Relaxed structures: R-3 Pd20Te7(01-12) on Cmce FeSi2(110)

1 cell of Pd20Te7(01-12) on 2 of FeSi2(110), with [01-1-1] along [001]; the film is strained by +4.9% and −1.0% in the plane and −2.5% along its normal. The learned potential PET-MAD placed the film on the substrate, for up to three pairs of terminations. DFT then relaxed up to 6 Å on each side of the interface, with the rest of the substrate held and the rest of the film rigid, and the same atoms of each slab alone.

The interface (64 Fe, 60 Pd, 128 Si and 21 Te atoms), relaxed in r2SCAN+rVV10:
273
Lattice="0 7.7428 0 -12.4596 0 0 0 0 51.2" pbc="T T F"
Si -7.665 2.154 6.779
Si -1.435 2.154 6.779
Si -10.728 3.487 6.816
Si -4.498 3.487 6.816
Si -10.453 7.396 6.977
Si -4.223 7.396 6.977
Si -7.282 5.646 7.105
Si -1.052 5.646 7.105
Fe -11.83 1.52 7.372
Fe -5.6 1.52 7.372
Fe -8.192 0.039 7.497
Fe -1.962 0.039 7.497
Fe -8.718 3.915 7.844
Fe -2.488 3.915 7.844
Fe -11.266 5.393 7.964
Fe -5.036 5.393 7.964
Si -9.626 1.769 8.098
Si -3.396 1.769 8.098
Si -6.441 3.582 8.278
Si -0.211 3.582 8.278
Si -12.427 7.351 8.515
Si -6.198 7.351 8.515
Si -9.178 6.026 8.633
Si -2.948 6.026 8.633
Si -11.589 1.771 9.645
Si -5.359 1.771 9.645
Si -8.327 0.38 9.745
Si -2.097 0.38 9.745
Si -8.123 4.256 10.022
Si -1.893 4.256 10.022
Si -11.155 5.977 10.166
Si -4.925 5.977 10.166
Fe -9.488 2.411 10.343
Fe -3.259 2.411 10.343
Fe -12.078 3.868 10.489
Fe -5.848 3.868 10.489
Fe -6.35 7.742 10.863
Fe -0.121 7.742 10.863
Fe -8.945 6.281 11.007
Fe -2.716 6.281 11.007
Si -7.263 2.113 11.133
Si -1.033 2.113 11.133
Si -10.312 0.374 11.284
Si -4.082 0.374 11.284
Si -10.094 4.253 11.579
Si -3.864 4.253 11.579
Si -6.839 5.629 11.661
Si -0.609 5.629 11.661
Si -9.214 2.114 12.656
Si -2.984 2.114 12.656
Si -12.191 3.487 12.753
Si -5.961 3.487 12.753
Si -11.968 7.358 13.038
Si -5.738 7.358 13.038
Si -8.791 5.629 13.194
Si -2.561 5.629 13.194
Fe -7.109 1.452 13.327
Fe -0.879 1.452 13.327
Fe -9.697 0 13.47
Fe -3.467 0 13.47
Fe -10.21 3.871 13.873
Fe -3.98 3.871 13.873
Fe -6.568 5.323 14.017
Fe -0.338 5.323 14.017
Si -11.116 1.758 14.149
Si -4.886 1.758 14.149
Si -7.939 3.487 14.306
Si -1.709 3.487 14.306
Si -7.715 7.358 14.59
Si -1.486 7.358 14.59
Si -10.693 5.985 14.687
Si -4.463 5.985 14.687
Si -6.838 1.758 15.682
Si -0.608 1.758 15.682
Si -9.815 0.385 15.779
Si -3.585 0.385 15.779
Si -9.592 4.256 16.064
Si -3.362 4.256 16.064
Si -6.415 5.985 16.22
Si -0.185 5.985 16.22
Fe -10.963 2.42 16.353
Fe -4.733 2.42 16.353
Fe -7.321 3.871 16.496
Fe -1.091 3.871 16.496
Fe -7.834 0 16.899
Fe -1.604 0 16.899
Fe -10.421 6.291 17.043
Fe -4.191 6.291 17.043
Si -8.739 2.114 17.175
Si -2.51 2.114 17.175
Si -11.793 0.385 17.332
Si -5.563 0.385 17.332
Si -11.569 4.256 17.616
Si -5.339 4.256 17.616
Si -8.317 5.629 17.713
Si -2.087 5.629 17.713
Si -10.692 2.114 18.708
Si -4.462 2.114 18.708
Si -7.439 3.487 18.805
Si -1.209 3.487 18.805
Si -7.216 7.358 19.09
Si -0.986 7.358 19.09
Si -10.269 5.629 19.246
Si -4.039 5.629 19.246
Fe -8.587 1.452 19.379
Fe -2.357 1.452 19.379
Fe -11.174 0 19.522
Fe -4.944 0 19.522
Fe -11.688 3.871 19.925
Fe -5.458 3.871 19.925
Fe -8.045 5.323 20.069
Fe -1.815 5.323 20.069
Si -6.363 1.758 20.201
Si -0.134 1.758 20.201
Si -9.416 3.487 20.358
Si -3.187 3.487 20.358
Si -9.193 7.358 20.642
Si -2.963 7.358 20.642
Si -12.17 5.985 20.739
Si -5.941 5.985 20.739
Si -8.316 1.758 21.734
Si -2.086 1.758 21.734
Si -11.293 0.385 21.831
Si -5.063 0.385 21.831
Si -11.069 4.256 22.116
Si -4.84 4.256 22.116
Si -7.893 5.985 22.272
Si -1.663 5.985 22.272
Fe -12.441 2.42 22.405
Fe -6.211 2.42 22.405
Fe -8.798 3.871 22.548
Fe -2.568 3.871 22.548
Fe -9.312 0 22.951
Fe -3.082 0 22.951
Fe -11.899 6.291 23.095
Fe -5.669 6.291 23.095
Si -10.217 2.114 23.227
Si -3.987 2.114 23.227
Si -7.04 0.385 23.384
Si -0.811 0.385 23.384
Si -6.817 4.256 23.668
Si -0.587 4.256 23.668
Si -9.794 5.629 23.765
Si -3.565 5.629 23.765
Si -12.175 2.112 24.752
Si -5.943 2.118 24.762
Si -8.907 3.481 24.85
Si -2.688 3.492 24.859
Si -8.684 7.352 25.139
Si -2.464 7.366 25.145
Si -11.744 5.629 25.292
Si -5.519 5.634 25.305
Fe -10.068 1.442 25.411
Fe -3.839 1.462 25.431
Fe -6.42 0 25.589
Fe -0.19 0 25.577
Fe -6.929 3.881 25.995
Fe -0.705 3.88 25.976
Fe -9.508 5.319 26.108
Fe -3.286 5.335 26.137
Si -7.845 1.746 26.251
Si -1.613 1.753 26.257
Si -10.893 3.484 26.376
Si -4.669 3.498 26.428
Si -10.655 7.349 26.682
Si -4.449 7.373 26.709
Si -7.414 6.001 26.823
Si -1.173 5.995 26.799
Si -9.842 1.746 27.746
Si -3.597 1.756 27.772
Si -6.521 0.411 27.932
Si -0.262 0.408 27.895
Si -6.328 4.214 28.203
Si -0.059 4.226 28.163
Si -9.376 5.959 28.323
Si -3.133 5.999 28.324
Fe -7.71 2.402 28.395
Fe -1.447 2.383 28.423
Fe -10.258 3.844 28.505
Fe -4.027 3.866 28.61
Fe -4.535 0.021 29.003
Fe -10.759 7.681 28.964
Fe -7.171 6.304 29.219
Fe -0.869 6.282 29.165
Si -2.236 0.33 29.377
Si -8.564 0.503 29.375
Si -11.675 2.168 29.382
Si -5.562 2.177 29.456
Si -2.03 4.235 29.643
Si -8.34 4.2 29.711
Si -11.258 5.523 29.825
Si -5.041 5.6 29.764
Pd -3.174 2.083 30.514
Pd -12.312 0.434 31.032
Pd -7.992 2.165 31.049
Pd -9.282 6.607 31.032
Pd -0.623 3.086 31.192
Pd -10.31 3.709 31.166
Pd -3.938 4.521 31.524
Pd -6.834 4.742 31.469
Te -6.618 7.406 31.538
Te -1.73 6.18 31.64
Pd -4.093 7.344 31.671
Pd -5.423 2.152 31.927
Pd -11.64 5.869 32.312
Te -10.169 1.176 32.37
Te -2.509 1.895 33.124
Pd -8.973 5.096 33.4
Pd -7.689 0.72 33.634
Pd -1.517 4.39 33.574
Te -7.015 3.353 33.749
Pd -12.156 2.12 33.785
Pd -5.914 6.075 33.792
Pd -1.069 7.389 33.948
Pd -4.335 3.504 34.335
Pd -10.285 7.322 34.447
Pd -4.521 0.682 34.452
Te -11.304 4.512 34.559
Te -3.404 5.928 34.859
Pd -9.349 2.619 35.099
Pd -1.775 2.54 35.679
Te -7.728 6.902 35.815
Te -12.24 0.527 36.114
Pd -6.744 1.651 36.145
Pd -6.595 4.473 36.088
Pd -1.022 5.226 36.206
Pd -9.934 5.38 36.637
Pd -2.482 7.656 36.555
Te -4.108 1.998 36.861
Pd -11.56 3.029 36.853
Pd -9.665 0.522 37.099
Pd -3.854 4.676 37.108
Pd -5.322 7.204 37.215
Te -8.663 3.126 37.733
Pd -12.006 6.784 38.243
Pd -1.016 1.569 38.355
Pd -7.668 5.726 38.365
Pd -5.775 3.216 38.609
Te -0.767 4.246 38.6
Pd -7.396 0.868 38.825
Pd -2.391 6.334 38.904
Pd -3.855 1.02 39.259
Pd -10.598 4.591 39.319
Te -5.091 5.717 39.348
Pd -10.741 1.769 39.376
Te -9.645 7.048 39.568
Pd -8.097 3.6 40.3
Pd -2.954 3.802 40.284
Te -1.515 0.368 40.631
Pd -0.335 5.744 40.812
Te -6.014 1.589 40.937
Pd -0.369 2.849 40.893
Pd -7.241 6.236 41.153
Pd -8.713 0.89 41.383
Pd -3.655 6.502 41.374
Pd -5.452 4.122 41.459
Pd -11.629 0.431 41.846
Te -10.258 3.11 41.839
Pd -3.48 1.531 41.929
Pd -10.079 5.771 41.854
Te -2.352 4.089 42.913
Pd -7.442 2.662 43.009
Pd -5.789 0.127 43.056
Pd -12.171 4.401 43.167
Pd -1.472 6.69 43.315
Pd -1.113 1.79 43.439
Te -6.734 5.166 43.64
Pd -8.456 7.097 43.648
Pd -10.027 1.524 43.818
Pd -4.736 2.951 43.865
Pd -4.192 5.736 43.901
Te -11.222 6.806 44.083
Te -3.431 0.514 44.447

The strained slab of R-3 Pd20Te7(01-12) alone (60 Pd and 21 Te atoms), relaxed in r2SCAN+rVV10:
81
Lattice="0 7.7428 0 -12.4596 0 0 0 0 26.88" pbc="T T F"
Pd -2.37 2.841 6.497
Te -1.657 5.575 6.864
Pd -0.894 0.514 7.307
Te -6.415 7.28 7.29
Pd -12.349 3.349 7.415
Pd -8.225 1.909 7.517
Pd -7.128 4.603 7.5
Te -10.764 1.055 7.683
Pd -9.027 6.755 7.692
Pd -4.045 4.491 7.846
Pd -5.278 1.866 8.112
Pd -3.492 7.218 8.1
Pd -9.86 4.005 8.175
Pd -11.776 6.136 8.218
Te -2.649 1.937 8.809
Pd -1.472 4.534 9.365
Pd -5.697 5.939 9.5
Pd -7.399 0.462 9.63
Te -6.981 3.179 9.604
Pd -11.842 2.174 9.866
Pd -8.479 5.369 10.026
Pd -1.138 7.446 9.954
Pd -10.237 7.623 10.178
Pd -4.361 3.475 10.447
Te -11.253 4.709 10.364
Pd -4.537 0.583 10.529
Te -3.29 5.936 10.694
Pd -9.215 2.618 10.981
Pd -1.724 2.568 11.434
Te -7.624 6.954 11.869
Te -12.185 0.567 12.005
Pd -6.689 1.691 12.035
Pd -6.54 4.513 11.978
Pd -0.966 5.266 12.096
Pd -2.427 7.696 12.445
Pd -9.878 5.42 12.527
Pd -11.505 3.068 12.744
Te -4.053 2.038 12.751
Pd -9.61 0.562 12.99
Pd -3.799 4.716 12.998
Pd -5.266 7.244 13.106
Te -8.608 3.166 13.623
Pd -11.951 6.824 14.133
Pd -0.96 1.609 14.245
Pd -7.612 5.766 14.255
Pd -5.72 3.256 14.499
Te -0.712 4.286 14.49
Pd -7.341 0.908 14.715
Pd -2.336 6.374 14.794
Pd -3.8 1.06 15.149
Pd -10.542 4.631 15.209
Te -5.036 5.757 15.238
Pd -10.685 1.809 15.266
Te -9.59 7.088 15.459
Pd -8.042 3.64 16.19
Pd -2.898 3.842 16.174
Te -1.46 0.408 16.521
Pd -0.28 5.784 16.703
Te -5.959 1.629 16.828
Pd -0.314 2.889 16.784
Pd -7.186 6.276 17.043
Pd -8.658 0.93 17.273
Pd -5.396 4.162 17.349
Pd -3.6 6.542 17.265
Pd -11.574 0.471 17.736
Te -10.203 3.15 17.73
Pd -10.024 5.811 17.744
Pd -3.425 1.571 17.82
Te -2.297 4.129 18.803
Pd -5.734 0.167 18.946
Pd -7.387 2.702 18.899
Pd -12.116 4.441 19.057
Pd -1.417 6.73 19.205
Pd -1.058 1.829 19.329
Te -6.678 5.206 19.531
Pd -8.401 7.137 19.538
Pd -9.972 1.565 19.708
Pd -4.681 2.991 19.756
Pd -4.137 5.776 19.791
Te -11.167 6.846 19.973
Te -3.376 0.554 20.337

The interface (64 Fe, 60 Pd, 128 Si and 21 Te atoms), relaxed in r2SCAN+rVV10:
273
Lattice="0 7.7428 0 -12.4596 0 0 0 0 51.2" pbc="T T F"
Si -7.665 2.154 6.803
Si -1.435 2.154 6.803
Si -10.728 3.487 6.84
Si -4.498 3.487 6.84
Si -10.453 7.396 7.001
Si -4.223 7.396 7.001
Si -7.282 5.646 7.13
Si -1.052 5.646 7.13
Fe -11.83 1.52 7.397
Fe -5.6 1.52 7.397
Fe -8.192 0.039 7.521
Fe -1.962 0.039 7.521
Fe -8.718 3.915 7.868
Fe -2.488 3.915 7.868
Fe -11.266 5.393 7.988
Fe -5.036 5.393 7.988
Si -9.626 1.769 8.122
Si -3.396 1.769 8.122
Si -6.441 3.582 8.302
Si -0.211 3.582 8.302
Si -12.427 7.351 8.539
Si -6.198 7.351 8.539
Si -9.178 6.026 8.658
Si -2.948 6.026 8.658
Si -11.589 1.771 9.669
Si -5.359 1.771 9.669
Si -8.327 0.38 9.77
Si -2.097 0.38 9.77
Si -8.123 4.256 10.046
Si -1.893 4.256 10.046
Si -11.155 5.977 10.19
Si -4.925 5.977 10.19
Fe -9.488 2.411 10.367
Fe -3.259 2.411 10.367
Fe -12.078 3.868 10.514
Fe -5.848 3.868 10.514
Fe -6.35 7.742 10.887
Fe -0.121 7.742 10.887
Fe -8.945 6.281 11.031
Fe -2.716 6.281 11.031
Si -7.263 2.113 11.158
Si -1.033 2.113 11.158
Si -10.312 0.374 11.308
Si -4.082 0.374 11.308
Si -10.094 4.253 11.604
Si -3.864 4.253 11.604
Si -6.839 5.629 11.686
Si -0.609 5.629 11.686
Si -9.214 2.114 12.68
Si -2.984 2.114 12.68
Si -12.191 3.487 12.777
Si -5.961 3.487 12.777
Si -11.968 7.358 13.062
Si -5.738 7.358 13.062
Si -8.791 5.629 13.219
Si -2.561 5.629 13.219
Fe -7.109 1.452 13.351
Fe -0.879 1.452 13.351
Fe -9.697 0 13.494
Fe -3.467 0 13.494
Fe -10.21 3.871 13.897
Fe -3.98 3.871 13.897
Fe -6.568 5.323 14.041
Fe -0.338 5.323 14.041
Si -11.116 1.758 14.173
Si -4.886 1.758 14.173
Si -7.939 3.487 14.33
Si -1.709 3.487 14.33
Si -7.715 7.358 14.614
Si -1.486 7.358 14.614
Si -10.693 5.985 14.712
Si -4.463 5.985 14.712
Si -6.838 1.758 15.706
Si -0.608 1.758 15.706
Si -9.815 0.385 15.803
Si -3.585 0.385 15.803
Si -9.592 4.256 16.088
Si -3.362 4.256 16.088
Si -6.415 5.985 16.245
Si -0.185 5.985 16.245
Fe -10.963 2.42 16.377
Fe -4.733 2.42 16.377
Fe -7.321 3.871 16.52
Fe -1.091 3.871 16.52
Fe -7.834 0 16.923
Fe -1.604 0 16.923
Fe -10.421 6.291 17.067
Fe -4.191 6.291 17.067
Si -8.739 2.114 17.199
Si -2.51 2.114 17.199
Si -11.793 0.385 17.356
Si -5.563 0.385 17.356
Si -11.569 4.256 17.64
Si -5.339 4.256 17.64
Si -8.317 5.629 17.738
Si -2.087 5.629 17.738
Si -10.692 2.114 18.732
Si -4.462 2.114 18.732
Si -7.439 3.487 18.829
Si -1.209 3.487 18.829
Si -7.216 7.358 19.114
Si -0.986 7.358 19.114
Si -10.269 5.629 19.27
Si -4.039 5.629 19.27
Fe -8.587 1.452 19.403
Fe -2.357 1.452 19.403
Fe -11.174 0 19.546
Fe -4.944 0 19.546
Fe -11.688 3.871 19.949
Fe -5.458 3.871 19.949
Fe -8.045 5.323 20.093
Fe -1.815 5.323 20.093
Si -6.363 1.758 20.225
Si -0.134 1.758 20.225
Si -9.416 3.487 20.382
Si -3.187 3.487 20.382
Si -9.193 7.358 20.666
Si -2.963 7.358 20.666
Si -12.17 5.985 20.764
Si -5.941 5.985 20.764
Si -8.316 1.758 21.758
Si -2.086 1.758 21.758
Si -11.293 0.385 21.855
Si -5.063 0.385 21.855
Si -11.069 4.256 22.14
Si -4.84 4.256 22.14
Si -7.893 5.985 22.297
Si -1.663 5.985 22.297
Fe -12.441 2.42 22.429
Fe -6.211 2.42 22.429
Fe -8.798 3.871 22.572
Fe -2.568 3.871 22.572
Fe -9.312 0 22.975
Fe -3.082 0 22.975
Fe -11.899 6.291 23.119
Fe -5.669 6.291 23.119
Si -10.217 2.114 23.251
Si -3.987 2.114 23.251
Si -7.04 0.385 23.408
Si -0.811 0.385 23.408
Si -6.817 4.256 23.692
Si -0.587 4.256 23.692
Si -9.794 5.629 23.79
Si -3.565 5.629 23.79
Si -12.176 2.113 24.779
Si -5.946 2.115 24.785
Si -8.912 3.485 24.874
Si -2.687 3.49 24.882
Si -8.692 7.355 25.165
Si -2.465 7.367 25.167
Si -11.741 5.632 25.319
Si -5.518 5.634 25.326
Fe -10.069 1.445 25.443
Fe -3.841 1.456 25.465
Fe -6.426 0.001 25.612
Fe -0.188 0.002 25.597
Fe -6.937 3.882 26.008
Fe -0.704 3.879 25.997
Fe -9.51 5.324 26.14
Fe -3.29 5.338 26.149
Si -7.853 1.751 26.277
Si -1.616 1.751 26.285
Si -10.886 3.479 26.407
Si -4.667 3.488 26.429
Si -10.662 7.354 26.719
Si -4.457 7.375 26.734
Si -7.419 6.001 26.839
Si -1.179 6.002 26.81
Si -9.835 1.742 27.794
Si -3.591 1.746 27.844
Si -6.54 0.401 27.943
Si -0.281 0.398 27.931
Si -6.342 4.218 28.195
Si -0.045 4.236 28.166
Si -3.135 6.035 28.334
Fe -7.704 2.404 28.431
Si -9.362 5.971 28.365
Fe -1.446 2.365 28.459
Fe -10.248 3.851 28.543
Fe -4.028 3.866 28.57
Fe -10.757 7.686 29.002
Fe -4.593 7.707 29.053
Fe -7.144 6.306 29.243
Fe -0.886 6.281 29.151
Si -8.54 0.495 29.438
Si -11.697 2.193 29.391
Si -5.51 2.183 29.369
Si -2.309 0.439 29.493
Si -2.039 4.228 29.553
Si -8.323 4.223 29.765
Si -11.26 5.537 29.829
Si -5.028 5.502 29.751
Pd -0.052 0.473 30.947
Pd -8.024 2.203 31.102
Pd -9.227 6.571 31.078
Pd -0.781 3.062 31.186
Pd -10.375 3.729 31.209
Pd -3.718 4.22 31.339
Pd -6.733 4.747 31.489
Te -6.283 7.418 31.506
Pd -3.615 0.209 31.578
Te -1.788 6.109 31.554
Pd -5.393 2.191 31.721
Te -10.27 1.104 32.238
Pd -11.682 5.975 32.271
Te -2.613 2.125 33.034
Pd -7.847 0.576 33.486
Pd -1.482 4.496 33.556
Pd -8.896 5.241 33.572
Pd -12.223 2.079 33.723
Te -7.17 3.231 33.683
Pd -1.383 7.49 33.828
Pd -6.048 6.131 33.865
Pd -4.554 3.57 34.242
Pd -4.579 0.755 34.368
Te -11.343 4.496 34.439
Pd -10.481 7.41 34.421
Te -3.537 5.942 34.804
Pd -9.494 2.58 35.029
Pd -1.942 2.543 35.575
Te -7.91 6.907 35.756
Pd -6.778 4.486 36.029
Te -12.423 0.539 36.056
Pd -6.927 1.663 36.086
Pd -1.205 5.238 36.147
Pd -2.665 7.669 36.496
Pd -10.117 5.392 36.578
Te -4.292 2.01 36.802
Pd -11.743 3.041 36.794
Pd -9.848 0.534 37.041
Pd -4.037 4.688 37.049
Pd -5.505 7.216 37.156
Te -8.846 3.138 37.674
Pd -12.189 6.796 38.184
Pd -1.199 1.582 38.296
Pd -7.851 5.739 38.306
Te -0.95 4.259 38.541
Pd -5.958 3.228 38.55
Pd -7.58 0.88 38.766
Pd -2.574 6.346 38.845
Pd -4.038 1.032 39.2
Pd -10.924 1.782 39.317
Pd -10.781 4.603 39.26
Te -5.274 5.729 39.289
Te -9.816 7.087 39.47
Pd -3.144 3.811 40.214
Pd -8.273 3.632 40.274
Te -1.665 0.37 40.57
Pd -0.514 5.752 40.768
Te -6.175 1.574 40.891
Pd -0.578 2.859 40.861
Pd -7.356 6.3 41.085
Pd -8.9 0.946 41.309
Pd -3.826 6.488 41.325
Pd -5.642 4.118 41.404
Te -10.492 3.102 41.72
Pd -10.259 5.904 41.691
Pd -11.857 0.483 41.929
Pd -3.613 1.531 41.862
Te -2.444 4.187 42.823
Pd -5.853 0.117 43.017
Pd -7.451 2.489 43.074
Pd -12.252 4.455 43.163
Pd -1.582 6.772 43.255
Pd -1.314 1.887 43.446
Te -6.802 5.142 43.609
Pd -8.514 7.148 43.57
Pd -10.086 1.626 43.79
Pd -4.764 3.014 43.802
Pd -9.366 4.377 43.784
Pd -4.25 5.787 43.909
Te -11.175 6.805 44.091
Te -3.539 0.578 44.435

The strained slab of R-3 Pd20Te7(01-12) alone (60 Pd and 21 Te atoms), relaxed in r2SCAN+rVV10:
81
Lattice="0 7.7428 0 -12.4596 0 0 0 0 26.88" pbc="T T F"
Te -1.723 5.687 6.617
Te -6.641 7.261 7.02
Pd -0.969 0.461 7.132
Pd -7.687 4.642 7.247
Pd -8.323 1.893 7.33
Pd -0.651 3.285 7.416
Te -10.914 1.165 7.518
Pd -9.246 6.869 7.541
Pd -3.785 4.244 7.696
Pd -3.621 7.139 7.89
Pd -5.43 1.758 7.956
Pd -10.308 3.787 8.027
Pd -11.869 6.163 8.116
Te -2.775 1.956 8.41
Pd -5.831 5.756 9.052
Te -7.181 3.205 9.328
Pd -1.646 4.937 9.27
Pd -7.43 0.378 9.433
Pd -12.018 2.167 9.725
Pd -8.763 5.317 9.794
Pd -1.417 7.665 9.766
Pd -10.354 7.674 10.045
Te -11.516 4.7 10.24
Pd -4.702 0.552 10.334
Pd -4.663 3.441 10.262
Te -3.627 5.925 10.555
Pd -9.377 2.641 10.829
Pd -2.052 2.579 10.962
Te -7.872 6.932 11.653
Te -12.408 0.558 11.829
Pd -6.763 4.505 11.802
Pd -6.912 1.682 11.859
Pd -1.19 5.258 11.92
Pd -2.65 7.688 12.269
Pd -10.102 5.411 12.351
Te -4.277 2.03 12.575
Pd -11.728 3.06 12.567
Pd -9.833 0.553 12.813
Pd -4.022 4.707 12.822
Pd -5.49 7.236 12.929
Te -8.831 3.157 13.447
Pd -12.174 6.815 13.957
Pd -1.184 1.601 14.069
Pd -7.836 5.758 14.079
Pd -5.944 3.247 14.323
Te -0.935 4.278 14.314
Pd -7.564 0.899 14.539
Pd -2.559 6.365 14.618
Pd -4.023 1.052 14.973
Pd -10.766 4.623 15.033
Pd -10.908 1.801 15.09
Te -5.259 5.749 15.062
Te -9.801 7.106 15.243
Pd -8.258 3.652 16.047
Pd -3.129 3.83 15.987
Te -1.65 0.39 16.343
Pd -0.499 5.772 16.541
Pd -0.563 2.878 16.634
Te -6.16 1.593 16.664
Pd -7.341 6.319 16.858
Pd -8.885 0.965 17.082
Pd -3.811 6.508 17.098
Pd -5.627 4.137 17.177
Te -10.477 3.121 17.492
Pd -10.244 5.923 17.464
Pd -3.598 1.55 17.635
Pd -11.842 0.502 17.702
Te -2.429 4.206 18.596
Pd -5.838 0.136 18.79
Pd -7.436 2.508 18.847
Pd -12.237 4.474 18.936
Pd -1.567 6.791 19.028
Pd -1.299 1.907 19.219
Pd -8.499 7.167 19.343
Te -6.787 5.162 19.382
Pd -10.071 1.645 19.563
Pd -4.749 3.034 19.575
Pd -9.351 4.396 19.557
Pd -4.235 5.806 19.682
Te -11.16 6.824 19.864
Te -3.524 0.598 20.207
